Relaxed structures: CdS0.875Se0.125/Zn0.4375Cd0.5625S0.6875Te0.3125 on InP(001)

Each layer is strained to the substrate's lattice, and an alloy is one quasirandom cell.

Bulk Zn0.4375Cd0.5625S0.6875Te0.3125, strained in its (001) plane (9 Cd, 11 S, 5 Te and 7 Zn atoms), relaxed in r2SCAN+rVV10:
32
Lattice="8.3226 0 0 0 8.3226 0 0 0 11.5967" pbc="T T T"
Cd 8.287 4.197 0.459
Cd 4.227 4.002 0.641
Zn 0.083 8.287 0.61
Cd 4 0.101 0.802
Te 6.356 0.01 2.247
S 1.885 8.192 2.171
Te 2.041 4.279 2.306
Te 6.319 4.171 2.446
Cd 1.902 1.894 3.702
Zn 2.045 6.448 3.788
Zn 6.444 2.01 3.864
Zn 6.24 6.336 3.916
S 0.015 6.399 5.094
S 4.128 6.409 5.083
Te 4.238 2.007 5.235
S 8.246 1.942 5.288
Cd 8.3 4.219 6.442
Zn 8.295 8.273 6.517
Zn 4.19 8.161 6.639
Cd 4.204 4.394 6.672
S 2.037 8.292 7.707
S 6.301 8.177 7.827
S 2.015 4.146 7.933
S 6.343 4.279 8.08
Cd 1.895 6.291 9.245
Zn 6.442 6.324 9.248
Cd 2.053 1.986 9.272
Cd 6.292 1.975 9.311
S 4.152 2.004 10.71
Te 4.259 6.274 10.668
S 8.217 6.41 10.77
S 0.036 1.917 10.853

A superlattice of the two layers (37 Cd, 36 S, 3 Se, 9 Te and 11 Zn atoms), relaxed in r2SCAN:
96
Lattice="8.3226 0 0 0 8.3226 0 0 0 35.124" pbc="T T T"
Cd 0.05 4.262 0.66
Cd 4.033 4.378 0.707
Cd 8.288 8.266 0.818
Cd 4.135 8.163 0.916
Se 6.219 4.248 2.194
S 2.03 4.23 2.254
S 2.026 8.28 2.305
S 6.241 8.267 2.31
Cd 2.077 2.108 3.658
Cd 6.212 2.078 3.681
Cd 2.035 6.238 3.801
Cd 6.251 6.27 3.861
S 8.313 2.086 5.125
S 4.138 2.088 5.152
S 4.128 6.251 5.238
S 8.321 6.248 5.292
Cd 4.149 0.035 6.65
Cd 4.153 4.142 6.647
Cd 8.318 4.106 6.646
Cd 8.322 0.065 6.651
S 2.073 0.03 8.107
S 6.237 0.03 8.099
S 2.072 4.134 8.099
S 6.239 4.134 8.093
Cd 2.041 6.241 9.505
Cd 6.292 6.24 9.504
Cd 2.094 2.084 9.591
Cd 6.238 2.086 9.591
S 0.006 2.079 11.025
S 4.165 2.09 11.05
S 0.006 6.236 11.017
Se 4.167 6.221 11.051
Cd 4.177 0.055 12.549
Cd 0.043 4.159 12.47
Cd 0.013 8.317 12.469
Cd 4.154 4.093 12.6
S 2.072 0.013 13.948
S 6.28 0.025 13.958
S 2.054 4.13 14.02
Se 6.307 4.12 14.109
Cd 2.093 6.258 15.393
Cd 2.049 2.044 15.46
Cd 6.279 6.357 15.501
Cd 6.325 1.941 15.608
S 4.14 2.016 16.905
S 4.153 6.265 16.862
S 0.063 6.397 16.923
S 0.083 1.909 17.068
Cd 0.017 4.208 18.224
Cd 4.219 4.148 18.258
Zn 0.156 8.239 18.364
Cd 4.013 8.285 18.406
S 1.954 8.169 19.88
Te 6.355 8.289 19.889
Te 2.101 4.286 20.025
Te 6.296 4.187 20.095
Cd 1.96 1.884 21.378
Zn 6.433 1.998 21.474
Zn 2.056 6.442 21.491
Zn 6.245 6.331 21.591
S 0.017 6.388 22.763
S 4.143 6.402 22.765
S 8.249 1.936 22.892
Te 4.276 2.001 22.91
Cd 8.303 4.194 24.09
Zn 8.296 8.283 24.147
Cd 4.208 4.387 24.342
Zn 4.196 8.156 24.304
S 2.035 8.297 25.342
S 6.311 8.177 25.464
S 2.013 4.142 25.587
S 6.352 4.273 25.729
Cd 2.046 1.98 26.917
Cd 6.286 1.967 26.944
Cd 1.902 6.301 26.887
Zn 6.443 6.325 26.876
S 4.151 1.984 28.339
Te 4.268 6.29 28.299
S 8.21 6.418 28.391
S 0.021 1.905 28.478
Cd 8.256 4.194 29.644
Cd 4.228 3.996 29.833
Zn 0.058 8.284 29.834
Cd 4.027 0.102 30.055
S 1.871 8.194 31.365
Te 6.369 0.035 31.522
Te 2.023 4.287 31.454
Te 6.306 4.174 31.639
Cd 1.833 1.917 32.85
Zn 2.017 6.435 32.951
Zn 6.438 2.067 33.127
Zn 6.216 6.314 33.129
S 4.074 6.355 34.228
S 0.015 6.328 34.29
Te 4.163 2.036 34.385
S 8.262 2.054 34.523
